Relaxed structures: Pm-3n W(111) on I41/amd YVO4(100)

2 cells of W(111) on 2 of YVO4(100), with [10-1] along [010]; the film is strained by +1.9% and −0.3% in the plane and −0.6% along its normal. The learned potential PET-MAD placed the film on the substrate, for up to three pairs of terminations. DFT then relaxed up to 6 Å on each side of the interface, with the rest of the substrate held and the rest of the film rigid, and the same atoms of each slab alone.

The interface (O96V24W64Y24), relaxed in r2SCAN+rVV10:
208
Lattice="0 7.1039 0 -12.5675 0 0 0 0 46.08" pbc="T T F"
O -6.686 0.001 7.128
O -0.403 0.001 7.128
O -7.448 3.547 7.127
O -1.164 3.547 7.127
O -8.986 1.297 8.261
O -2.703 1.297 8.261
O -11.431 2.249 8.26
O -5.147 2.249 8.26
V -6.292 3.55 8.313
V -0.008 3.55 8.313
O -11.432 4.851 8.255
O -5.148 4.851 8.255
O -8.983 5.801 8.259
O -2.7 5.801 8.259
V -7.842 7.101 8.315
V -1.558 7.101 8.315
Y -9.385 3.549 8.452
Y -3.102 3.549 8.452
Y -11.033 7.101 8.451
Y -4.75 7.101 8.451
O -7.35 3.552 9.691
O -1.067 3.552 9.691
O -6.783 7.098 9.692
O -0.499 7.098 9.692
O -9.89 3.553 10.629
O -3.606 3.553 10.629
O -10.529 7.1 10.63
O -4.245 7.1 10.63
V -9.428 0 11.94
V -3.144 0 11.94
O -8.339 1.308 11.943
O -2.055 1.308 11.943
O -12.079 2.243 11.944
O -5.795 2.243 11.944
V -10.992 3.552 11.94
Y -7.84 3.552 11.915
V -4.708 3.552 11.94
Y -1.556 3.552 11.915
O -12.083 4.859 11.945
O -5.799 4.859 11.945
O -8.339 5.795 11.948
O -2.055 5.795 11.948
Y -6.295 7.103 11.917
Y -0.011 7.103 11.917
O -10.52 0 13.245
O -4.236 0 13.245
O -9.902 3.552 13.245
O -3.618 3.552 13.245
O -6.76 0 14.17
O -0.477 0 14.17
O -7.378 3.552 14.17
O -1.094 3.552 14.17
Y -10.996 0 15.484
V -7.855 0 15.484
Y -4.713 0 15.484
V -1.571 0 15.484
O -8.949 1.313 15.484
O -2.665 1.313 15.484
O -11.473 2.239 15.484
O -5.189 2.239 15.484
Y -9.426 3.552 15.484
V -6.284 3.552 15.484
Y -3.142 3.552 15.484
V 0 3.552 15.484
O -11.473 4.865 15.484
O -5.189 4.865 15.484
O -8.949 5.79 15.484
O -2.665 5.79 15.484
O -6.76 0 16.797
O -0.477 0 16.797
O -7.378 3.552 16.797
O -1.094 3.552 16.797
O -10.52 0 17.722
O -4.236 0 17.722
O -9.902 3.552 17.722
O -3.618 3.552 17.722
V -9.426 0 19.036
Y -6.284 0 19.036
V -3.142 0 19.036
Y 0 0 19.036
O -8.331 1.313 19.036
O -2.048 1.313 19.036
O -12.091 2.239 19.036
O -5.807 2.239 19.036
V -10.996 3.552 19.036
Y -7.855 3.552 19.036
V -4.713 3.552 19.036
Y -1.571 3.552 19.036
O -12.091 4.865 19.036
O -5.807 4.865 19.036
O -8.331 5.79 19.036
O -2.048 5.79 19.036
O -10.52 0 20.349
O -4.236 0 20.349
O -9.902 3.552 20.349
O -3.618 3.552 20.349
O -6.76 0 21.274
O -0.477 0 21.274
O -7.378 3.552 21.274
O -1.094 3.552 21.274
V -6.245 3.573 22.528
O -5.151 4.871 22.504
O -8.925 1.308 22.634
O -11.485 2.216 22.58
O -5.178 2.242 22.636
V -12.557 3.542 22.566
Y -9.425 3.55 22.561
Y -3.138 3.565 22.611
O -11.45 4.843 22.59
O -8.95 5.792 22.558
O -2.676 5.798 22.557
Y -10.945 7.087 22.646
V -7.841 7.089 22.601
V -1.581 7.097 22.552
O -2.673 1.31 22.677
Y -4.706 7.094 22.678
O -7.359 3.701 23.809
O -0.46 7.005 23.837
O -1.111 3.584 23.858
O -6.803 7.043 23.96
O -9.845 3.319 24.82
O -3.569 3.792 24.941
O -4.343 6.725 24.988
O -10.432 6.923 24.969
O -12.213 2.068 25.788
O -5.755 2.15 25.764
Y -7.828 3.407 25.88
Y -12.473 6.833 25.918
Y -1.506 3.3 26.034
O -2.04 1.006 26.144
V -10.98 3.216 26.126
V -4.713 3.409 26.198
O -11.931 4.606 26.192
Y -6.216 7.034 26.246
V -3.111 6.735 26.261
O -1.78 5.505 26.448
O -8.13 1.236 26.513
O -5.983 4.71 26.481
O -8.456 5.545 26.465
V -9.446 7.032 26.467
O -3.387 2.771 27.298
O -10.966 0.662 27.393
O -9.767 3.23 27.532
O -4.36 0.155 27.59
W -2.606 1.192 28.33
W -8.979 5.006 28.451
W -1.736 5.623 28.52
W -8.116 1.87 28.551
W -6.114 4.421 28.553
W -12.504 0.944 28.698
W -3.541 3.788 29.049
W -9.961 0.175 29.13
W -4.133 6.569 29.687
W -5.935 2.068 29.835
W -10.352 3.06 29.797
W -0.964 2.967 29.882
W -12.1 5.579 29.908
W -7.227 6.423 29.863
W -7.819 3.814 30.631
W -1.56 0.264 30.655
W -3.682 2.075 31.201
W -5.139 4.735 31.247
W -8.383 1.11 31.312
W -11.445 1.201 31.282
W -2.108 4.7 31.31
W -9.94 5.603 31.31
W -5.723 0.272 31.945
W -12.02 3.816 31.987
W -1.583 2.062 32.711
W -9.418 2.929 32.743
W -6.256 2.945 32.72
W -7.823 5.611 32.729
W -12.552 6.505 32.733
W -3.159 6.498 32.723
W -9.945 0.272 33.464
W -3.668 3.82 33.451
W -7.33 1.159 34.181
W -4.2 1.161 34.176
W -12.048 2.062 34.181
W -10.483 4.713 34.176
W -1.047 4.711 34.181
W -5.764 5.614 34.181
W -1.577 0.277 34.884
W -7.861 3.829 34.884
W -9.939 2.018 35.603
W -2.132 2.931 35.603
W -5.237 2.967 35.607
W -3.655 5.57 35.603
W -11.52 6.519 35.607
W -8.416 6.483 35.603
W -5.763 0.276 36.287
W -12.047 3.828 36.287
W -3.139 1.107 37.101
W -0.07 1.189 37.101
W -7.825 2.077 37.09
W -9.423 4.659 37.101
W -6.353 4.741 37.101
W -1.542 5.629 37.09
W -9.988 0.27 37.784
W -3.704 3.822 37.784
W -5.622 1.919 38.351
W -10.665 2.838 38.35
W -1.135 3.131 38.354
W -11.906 5.471 38.351
W -4.382 6.39 38.35
W -7.419 6.683 38.354
W -1.593 0.277 38.949
W -7.876 3.829 38.949

The strained slab of Pm-3n W(111) alone (W64), relaxed in r2SCAN+rVV10:
64
Lattice="0 7.1039 0 -12.5675 0 0 0 0 24" pbc="T T F"
W -12.452 0.842 6.831
W -2.826 1.362 6.836
W -6.168 4.394 6.831
W -9.11 4.914 6.836
W -8.113 2.171 6.856
W -1.829 5.722 6.856
W -9.902 0.274 7.378
W -3.618 3.826 7.378
W -5.789 2.008 8.038
W -0.924 2.891 8.026
W -10.439 3.023 8.019
W -12.072 5.56 8.038
W -7.208 6.443 8.026
W -4.156 6.575 8.019
W -1.528 0.281 8.855
W -7.812 3.833 8.855
W -8.345 1.119 9.51
W -11.44 1.185 9.523
W -3.663 2.077 9.523
W -5.156 4.737 9.523
W -2.062 4.671 9.509
W -9.946 5.629 9.524
W -5.731 0.274 10.213
W -12.015 3.826 10.213
W -1.539 2.057 10.949
W -6.248 2.938 10.947
W -7.822 5.609 10.949
W -12.532 6.49 10.947
W -9.412 2.931 10.953
W -3.128 6.483 10.953
W -9.926 0.273 11.683
W -3.642 3.825 11.683
W -7.312 1.156 12.413
W -4.181 1.157 12.408
W -12.03 2.059 12.412
W -10.465 4.71 12.408
W -1.028 4.708 12.413
W -5.746 5.611 12.412
W -1.559 0.274 13.116
W -7.842 3.826 13.116
W -9.92 2.015 13.835
W -2.114 2.928 13.834
W -5.218 2.964 13.839
W -3.637 5.567 13.835
W -11.502 6.516 13.839
W -8.397 6.48 13.834
W -5.745 0.273 14.519
W -12.028 3.825 14.519
W -3.12 1.103 15.333
W -0.051 1.186 15.333
W -7.807 2.074 15.321
W -9.404 4.655 15.333
W -6.335 4.738 15.333
W -1.523 5.626 15.321
W -9.97 0.267 16.016
W -3.686 3.819 16.016
W -5.604 1.916 16.582
W -10.647 2.835 16.582
W -1.116 3.128 16.586
W -11.888 5.468 16.582
W -4.363 6.387 16.582
W -7.4 6.68 16.586
W -1.574 0.274 17.181
W -7.858 3.826 17.181

The interface (O96V24W64Y24), relaxed in r2SCAN+rVV10:
208
Lattice="0 7.1039 0 -12.5675 0 0 0 0 44.8" pbc="T T F"
O -6.686 0.001 6.527
O -0.403 0.001 6.527
O -7.448 3.547 6.525
O -1.164 3.547 6.525
O -8.986 1.297 7.66
O -2.703 1.297 7.66
O -11.431 2.249 7.659
O -5.147 2.249 7.659
V -6.292 3.55 7.711
V -0.008 3.55 7.711
O -11.432 4.851 7.654
O -5.148 4.851 7.654
O -8.983 5.801 7.658
O -2.7 5.801 7.658
V -7.842 7.101 7.714
V -1.558 7.101 7.714
Y -9.385 3.549 7.851
Y -3.102 3.549 7.851
Y -11.033 7.101 7.85
Y -4.75 7.101 7.85
O -7.35 3.552 9.089
O -1.067 3.552 9.089
O -6.783 7.098 9.091
O -0.499 7.098 9.091
O -9.89 3.553 10.027
O -3.606 3.553 10.027
O -10.529 7.1 10.029
O -4.245 7.1 10.029
V -9.428 0 11.339
V -3.144 0 11.339
O -8.339 1.308 11.342
O -2.055 1.308 11.342
O -12.079 2.243 11.342
O -5.795 2.243 11.342
V -10.992 3.552 11.338
Y -7.84 3.552 11.314
V -4.708 3.552 11.338
Y -1.556 3.552 11.314
O -12.083 4.859 11.344
O -5.799 4.859 11.344
O -8.339 5.795 11.347
O -2.055 5.795 11.347
Y -6.295 7.103 11.316
Y -0.011 7.103 11.316
O -10.52 0 12.644
O -4.236 0 12.644
O -9.902 3.552 12.644
O -3.618 3.552 12.644
O -6.76 0 13.569
O -0.477 0 13.569
O -7.378 3.552 13.569
O -1.094 3.552 13.569
Y -10.996 0 14.882
V -7.855 0 14.882
Y -4.713 0 14.882
V -1.571 0 14.882
O -8.949 1.313 14.882
O -2.665 1.313 14.882
O -11.473 2.239 14.882
O -5.189 2.239 14.882
Y -9.426 3.552 14.882
V -6.284 3.552 14.882
Y -3.142 3.552 14.882
V 0 3.552 14.882
O -11.473 4.865 14.882
O -5.189 4.865 14.882
O -8.949 5.79 14.882
O -2.665 5.79 14.882
O -6.76 0 16.196
O -0.477 0 16.196
O -7.378 3.552 16.196
O -1.094 3.552 16.196
O -10.52 0 17.121
O -4.236 0 17.121
O -9.902 3.552 17.121
O -3.618 3.552 17.121
V -9.426 0 18.434
Y -6.284 0 18.434
V -3.142 0 18.434
Y 0 0 18.434
O -8.331 1.313 18.434
O -2.048 1.313 18.434
O -12.091 2.239 18.434
O -5.807 2.239 18.434
V -10.996 3.552 18.434
Y -7.855 3.552 18.434
V -4.713 3.552 18.434
Y -1.571 3.552 18.434
O -12.091 4.865 18.434
O -5.807 4.865 18.434
O -8.331 5.79 18.434
O -2.048 5.79 18.434
O -10.52 0 19.748
O -4.236 0 19.748
O -9.902 3.552 19.748
O -3.618 3.552 19.748
O -6.76 0 20.673
O -0.477 0 20.673
O -7.378 3.552 20.673
O -1.094 3.552 20.673
V -12.544 3.562 21.932
O -11.45 4.87 21.943
V -7.834 0.027 22.003
O -8.945 1.317 21.97
O -2.656 1.306 22.022
O -11.465 2.243 21.993
O -5.16 2.232 21.967
V -6.262 3.535 21.967
Y -9.4 3.558 21.968
Y -3.169 3.553 22.021
O -5.197 4.863 21.992
O -8.906 5.805 22.049
O -2.68 5.787 21.959
Y -4.69 7.094 22.019
V -1.574 7.089 21.963
Y -10.964 0.003 22.05
O -1.15 3.571 23.18
O -6.769 0.096 23.35
O -7.31 3.479 23.303
O -0.463 7.033 23.259
O -9.758 3.707 24.189
O -10.501 0.101 24.345
O -4.214 7.015 24.293
O -3.667 3.612 24.377
O -12.132 4.767 25.233
O -12.02 2.174 25.35
Y -1.467 3.402 25.287
O -5.9 5.132 25.314
V -10.987 3.526 25.404
Y -12.546 7.024 25.422
O -1.935 1.222 25.491
Y -7.79 3.826 25.464
V -3.148 0.014 25.637
Y -6.284 0.201 25.592
O -8.199 1.446 25.693
O -1.927 5.732 25.721
V -9.462 0.113 25.769
V -4.631 4.03 25.789
O -5.877 2.741 26.27
O -8.31 5.909 26.251
O -4.414 0.76 26.712
O -9.791 3.377 26.758
O -3.04 3.568 26.855
O -10.817 6.47 26.92
W -8.713 1.82 27.735
W -2.293 5.365 27.714
W -6.027 2.86 28.322
W -8.888 6.242 28.363
W -4.322 6.896 28.398
W -12.012 6.392 28.5
W -2.596 2.672 28.585
W -10.762 3.497 28.586
W -0.143 1.779 29.133
W -6.401 5.318 29.072
W -6.99 0.964 29.703
W -0.68 4.531 29.806
W -10.031 0.915 29.864
W -8.547 3.579 29.869
W -3.815 4.419 29.902
W -2.268 7.102 29.867
W -4.373 1.769 30.477
W -10.624 5.37 30.558
W -7.98 6.251 31.246
W -0.152 0.045 31.301
W -11.164 2.685 31.317
W -1.697 2.686 31.297
W -6.43 3.578 31.283
W -4.909 6.242 31.281
W -8.533 1.806 31.988
W -2.26 5.354 32.002
W -10.615 0.018 32.718
W -5.947 0.938 32.707
W -2.817 0.916 32.717
W -4.346 3.556 32.714
W -12.231 4.488 32.731
W -9.085 4.471 32.703
W -0.18 1.808 33.445
W -6.463 5.359 33.445
W -8.566 0.039 34.184
W -10.133 2.7 34.185
W -6.994 2.694 34.182
W -2.282 3.591 34.184
W -0.71 6.245 34.182
W -3.849 6.252 34.185
W -4.375 1.812 34.912
W -10.659 5.364 34.912
W -11.233 0.903 35.597
W -1.749 0.971 35.601
W -0.152 3.541 35.602
W -8.033 4.523 35.601
W -4.949 4.455 35.597
W -6.436 7.093 35.602
W -8.565 1.808 36.258
W -2.281 5.359 36.258
W -4.31 0.074 37.071
W -5.947 2.617 37.077
W -2.884 2.741 37.082
W -10.594 3.626 37.071
W -12.23 6.168 37.077
W -9.167 6.293 37.082
W -0.216 1.79 37.797
W -6.499 5.342 37.797
W -7.243 0.725 38.275
W -10.203 1.24 38.274
W -8.3 3.436 38.286
W -0.959 4.276 38.275
W -3.919 4.792 38.274
W -2.016 6.988 38.286

The strained slab of Pm-3n W(111) alone (W64), relaxed in r2SCAN+rVV10:
64
Lattice="0 7.1039 0 -12.5675 0 0 0 0 24" pbc="T T F"
W -8.427 1.811 6.801
W -2.143 5.363 6.801
W -2.543 2.559 7.438
W -5.636 2.848 7.435
W -8.828 6.11 7.436
W -11.918 6.398 7.435
W -4.441 0.172 7.475
W -10.724 3.724 7.474
W -0.045 1.828 8.013
W -6.331 5.381 8.013
W -2.22 0.035 8.662
W -9.972 0.917 8.661
W -6.897 1.002 8.653
W -8.504 3.587 8.662
W -3.688 4.469 8.661
W -0.613 4.554 8.654
W -4.274 1.836 9.492
W -10.557 5.388 9.492
W -0.104 0.072 10.167
W -11.081 2.695 10.178
W -1.628 2.731 10.171
W -6.388 3.624 10.167
W -4.797 6.246 10.177
W -7.912 6.284 10.171
W -8.467 1.834 10.885
W -2.183 5.386 10.885
W -10.551 0.058 11.598
W -2.722 0.936 11.603
W -5.873 0.951 11.606
W -4.267 3.61 11.598
W -12.156 4.503 11.606
W -9.005 4.489 11.604
W -0.103 1.829 12.329
W -6.387 5.381 12.329
W -8.49 0.06 13.068
W -10.057 2.721 13.069
W -6.917 2.715 13.066
W -2.206 3.612 13.068
W -3.773 6.273 13.069
W -0.633 6.267 13.066
W -4.299 1.833 13.796
W -10.583 5.385 13.796
W -6.359 0.01 14.486
W -11.157 0.925 14.481
W -1.673 0.992 14.485
W -0.076 3.562 14.486
W -7.957 4.544 14.485
W -4.873 4.477 14.481
W -8.488 1.829 15.142
W -2.204 5.381 15.142
W -4.234 0.095 15.956
W -5.87 2.638 15.961
W -2.807 2.762 15.966
W -10.517 3.647 15.956
W -12.154 6.19 15.961
W -9.091 6.314 15.966
W -0.139 1.811 16.681
W -6.423 5.363 16.681
W -7.166 0.746 17.16
W -10.126 1.261 17.158
W -8.223 3.457 17.17
W -0.883 4.298 17.16
W -3.843 4.813 17.158
W -1.94 7.009 17.17
